Relaxed structures from a DFT study of Sb on Fe's site in Fe (Im-3m)

They can include metastable forms and reference structures, such as a clean host or a free molecule. Learned potentials proposed many of the starting structures, and made any amorphous part.

A periodic cell (Fe127Sb, net moment 283.3 μB), relaxed in RPBE:
128
Lattice="0 11.4422 0 11.4422 0 0 0 0 -11.4422" pbc="T T T"
Fe 1.489 1.489 -10.07
Fe 9.953 1.489 -10.07
Fe 1.489 9.953 -10.07
Fe 9.953 9.953 -10.07
Fe 4.301 1.434 -10.016
Fe 7.142 1.434 -10.016
Fe 1.434 4.301 -10.016
Fe 4.297 4.297 -10.017
Fe 7.146 4.297 -10.017
Fe 10.008 4.301 -10.016
Fe 1.434 7.142 -10.016
Fe 4.297 7.146 -10.017
Fe 7.146 7.146 -10.017
Fe 10.008 7.142 -10.016
Fe 4.301 10.008 -10.016
Fe 7.142 10.008 -10.016
Sb 0 0 -8.582
Fe 2.875 0 -8.582
Fe 5.721 0 -8.582
Fe 8.568 0 -8.582
Fe 0 2.875 -8.582
Fe 2.878 2.878 -8.582
Fe 5.721 2.868 -8.582
Fe 8.565 2.878 -8.582
Fe 0 5.721 -8.582
Fe 2.868 5.721 -8.582
Fe 5.721 5.721 -8.582
Fe 8.574 5.721 -8.582
Fe 0 8.568 -8.582
Fe 2.878 8.565 -8.582
Fe 5.721 8.574 -8.582
Fe 8.565 8.565 -8.582
Fe 4.301 1.434 -7.148
Fe 7.142 1.434 -7.148
Fe 1.489 1.489 -7.093
Fe 9.953 1.489 -7.093
Fe 1.434 4.301 -7.148
Fe 4.297 4.297 -7.146
Fe 7.146 4.297 -7.146
Fe 10.008 4.301 -7.148
Fe 1.434 7.142 -7.148
Fe 4.297 7.146 -7.146
Fe 7.146 7.146 -7.146
Fe 10.008 7.142 -7.148
Fe 1.489 9.953 -7.093
Fe 4.301 10.008 -7.148
Fe 7.142 10.008 -7.148
Fe 9.953 9.953 -7.093
Fe 0 0 -5.707
Fe 2.878 0 -5.704
Fe 5.721 0 -5.714
Fe 8.565 0 -5.704
Fe 0 2.878 -5.704
Fe 2.876 2.876 -5.705
Fe 5.721 2.869 -5.713
Fe 8.566 2.876 -5.705
Fe 0 5.721 -5.714
Fe 2.869 5.721 -5.713
Fe 5.721 5.721 -5.721
Fe 8.573 5.721 -5.713
Fe 0 8.565 -5.704
Fe 2.876 8.566 -5.705
Fe 5.721 8.573 -5.713
Fe 8.566 8.566 -5.705
Fe 1.434 1.434 -4.281
Fe 4.297 1.435 -4.285
Fe 7.146 1.435 -4.285
Fe 10.008 1.434 -4.281
Fe 1.435 4.297 -4.285
Fe 4.299 4.299 -4.282
Fe 7.143 4.299 -4.282
Fe 10.007 4.297 -4.285
Fe 1.435 7.146 -4.285
Fe 4.299 7.143 -4.282
Fe 7.143 7.143 -4.282
Fe 10.007 7.146 -4.285
Fe 1.434 10.008 -4.281
Fe 4.297 10.007 -4.285
Fe 7.146 10.007 -4.285
Fe 10.008 10.008 -4.281
Fe 0 0 -2.861
Fe 2.868 0 -2.861
Fe 5.721 0 -2.861
Fe 8.574 0 -2.861
Fe 0 2.868 -2.861
Fe 2.869 2.869 -2.861
Fe 5.721 2.861 -2.861
Fe 8.573 2.869 -2.861
Fe 0 5.721 -2.861
Fe 2.861 5.721 -2.861
Fe 5.721 5.721 -2.861
Fe 8.581 5.721 -2.861
Fe 0 8.574 -2.861
Fe 2.869 8.573 -2.861
Fe 5.721 8.581 -2.861
Fe 8.573 8.573 -2.861
Fe 1.434 1.434 -1.44
Fe 4.297 1.435 -1.436
Fe 7.146 1.435 -1.436
Fe 10.008 1.434 -1.44
Fe 1.435 4.297 -1.436
Fe 4.299 4.299 -1.439
Fe 7.143 4.299 -1.439
Fe 10.007 4.297 -1.436
Fe 1.435 7.146 -1.436
Fe 4.299 7.143 -1.439
Fe 7.143 7.143 -1.439
Fe 10.007 7.146 -1.436
Fe 1.434 10.008 -1.44
Fe 4.297 10.007 -1.436
Fe 7.146 10.007 -1.436
Fe 10.008 10.008 -1.44
Fe 0 0 -0.014
Fe 2.878 0 -0.017
Fe 5.721 0 -0.007
Fe 8.565 0 -0.017
Fe 0 2.878 -0.017
Fe 2.876 2.876 -0.016
Fe 5.721 2.869 -0.008
Fe 8.566 2.876 -0.016
Fe 0 5.721 -0.007
Fe 2.869 5.721 -0.008
Fe 5.721 5.721 0
Fe 8.573 5.721 -0.008
Fe 0 8.565 -0.017
Fe 2.876 8.566 -0.016
Fe 5.721 8.573 -0.008
Fe 8.566 8.566 -0.016

A periodic cell (Fe127Sb, net moment 265.3 μB), relaxed in PBEsol:
128
Lattice="0 11.1466 0 11.1466 0 0 0 0 -11.1466" pbc="T T T"
Fe 4.19 1.399 -9.758
Fe 6.957 1.399 -9.758
Fe 1.452 1.452 -9.812
Fe 9.694 1.452 -9.812
Fe 1.399 4.19 -9.758
Fe 4.185 4.185 -9.757
Fe 6.962 4.185 -9.757
Fe 9.748 4.19 -9.758
Fe 1.399 6.957 -9.758
Fe 4.185 6.962 -9.757
Fe 6.962 6.962 -9.757
Fe 9.748 6.957 -9.758
Fe 1.452 9.694 -9.812
Fe 4.19 9.748 -9.758
Fe 6.957 9.748 -9.758
Fe 9.694 9.694 -9.812
Sb 0 0 -8.36
Fe 2.802 0 -8.36
Fe 5.573 0 -8.36
Fe 8.344 0 -8.36
Fe 0 2.802 -8.36
Fe 2.804 2.804 -8.36
Fe 5.573 2.791 -8.36
Fe 8.343 2.804 -8.36
Fe 0 5.573 -8.36
Fe 2.791 5.573 -8.36
Fe 5.573 5.573 -8.36
Fe 8.356 5.573 -8.36
Fe 0 8.344 -8.36
Fe 2.804 8.343 -8.36
Fe 8.343 8.343 -8.36
Fe 5.573 8.356 -8.36
Fe 4.19 1.399 -6.961
Fe 6.957 1.399 -6.961
Fe 1.399 4.19 -6.961
Fe 4.185 4.185 -6.963
Fe 6.962 4.185 -6.963
Fe 9.748 4.19 -6.961
Fe 1.399 6.957 -6.961
Fe 4.185 6.962 -6.963
Fe 6.962 6.962 -6.963
Fe 9.748 6.957 -6.961
Fe 4.19 9.748 -6.961
Fe 6.957 9.748 -6.961
Fe 1.452 1.452 -6.908
Fe 9.694 1.452 -6.908
Fe 1.452 9.694 -6.908
Fe 9.694 9.694 -6.908
Fe 0 0 -5.557
Fe 2.804 0 -5.556
Fe 5.573 0 -5.569
Fe 8.343 0 -5.556
Fe 0 2.804 -5.556
Fe 2.801 2.801 -5.559
Fe 5.573 2.791 -5.569
Fe 8.345 2.801 -5.559
Fe 0 5.573 -5.569
Fe 2.791 5.573 -5.569
Fe 5.573 5.573 -5.568
Fe 8.356 5.573 -5.569
Fe 0 8.343 -5.556
Fe 2.801 8.345 -5.559
Fe 8.345 8.345 -5.559
Fe 5.573 8.356 -5.569
Fe 1.399 1.399 -4.17
Fe 4.185 1.397 -4.175
Fe 6.962 1.397 -4.175
Fe 9.748 1.399 -4.17
Fe 1.397 4.185 -4.175
Fe 4.187 4.187 -4.173
Fe 6.96 4.187 -4.173
Fe 9.749 4.185 -4.175
Fe 1.397 6.962 -4.175
Fe 4.187 6.96 -4.173
Fe 6.96 6.96 -4.173
Fe 9.749 6.962 -4.175
Fe 1.399 9.748 -4.17
Fe 4.185 9.749 -4.175
Fe 6.962 9.749 -4.175
Fe 9.748 9.748 -4.17
Fe 0 0 -2.787
Fe 2.791 0 -2.787
Fe 5.573 0 -2.787
Fe 8.356 0 -2.787
Fe 0 2.791 -2.787
Fe 2.791 2.791 -2.787
Fe 5.573 2.792 -2.787
Fe 8.356 2.791 -2.787
Fe 0 5.573 -2.787
Fe 2.792 5.573 -2.787
Fe 5.573 5.573 -2.787
Fe 8.355 5.573 -2.787
Fe 0 8.356 -2.787
Fe 2.791 8.356 -2.787
Fe 5.573 8.355 -2.787
Fe 8.356 8.356 -2.787
Fe 1.399 1.399 -1.403
Fe 4.185 1.397 -1.398
Fe 6.962 1.397 -1.398
Fe 9.748 1.399 -1.403
Fe 1.397 4.185 -1.398
Fe 4.187 4.187 -1.4
Fe 6.96 4.187 -1.4
Fe 9.749 4.185 -1.398
Fe 1.397 6.962 -1.398
Fe 4.187 6.96 -1.4
Fe 6.96 6.96 -1.4
Fe 9.749 6.962 -1.398
Fe 1.399 9.748 -1.403
Fe 4.185 9.749 -1.398
Fe 6.962 9.749 -1.398
Fe 9.748 9.748 -1.403
Fe 0 0 -0.016
Fe 2.804 0 -0.017
Fe 5.573 0 -0.004
Fe 8.343 0 -0.017
Fe 0 2.804 -0.017
Fe 2.801 2.801 -0.015
Fe 5.573 2.791 -0.004
Fe 8.345 2.801 -0.015
Fe 0 5.573 -0.004
Fe 2.791 5.573 -0.004
Fe 5.573 5.573 -0.005
Fe 8.356 5.573 -0.004
Fe 0 8.343 -0.017
Fe 2.801 8.345 -0.015
Fe 8.345 8.345 -0.015
Fe 5.573 8.356 -0.004
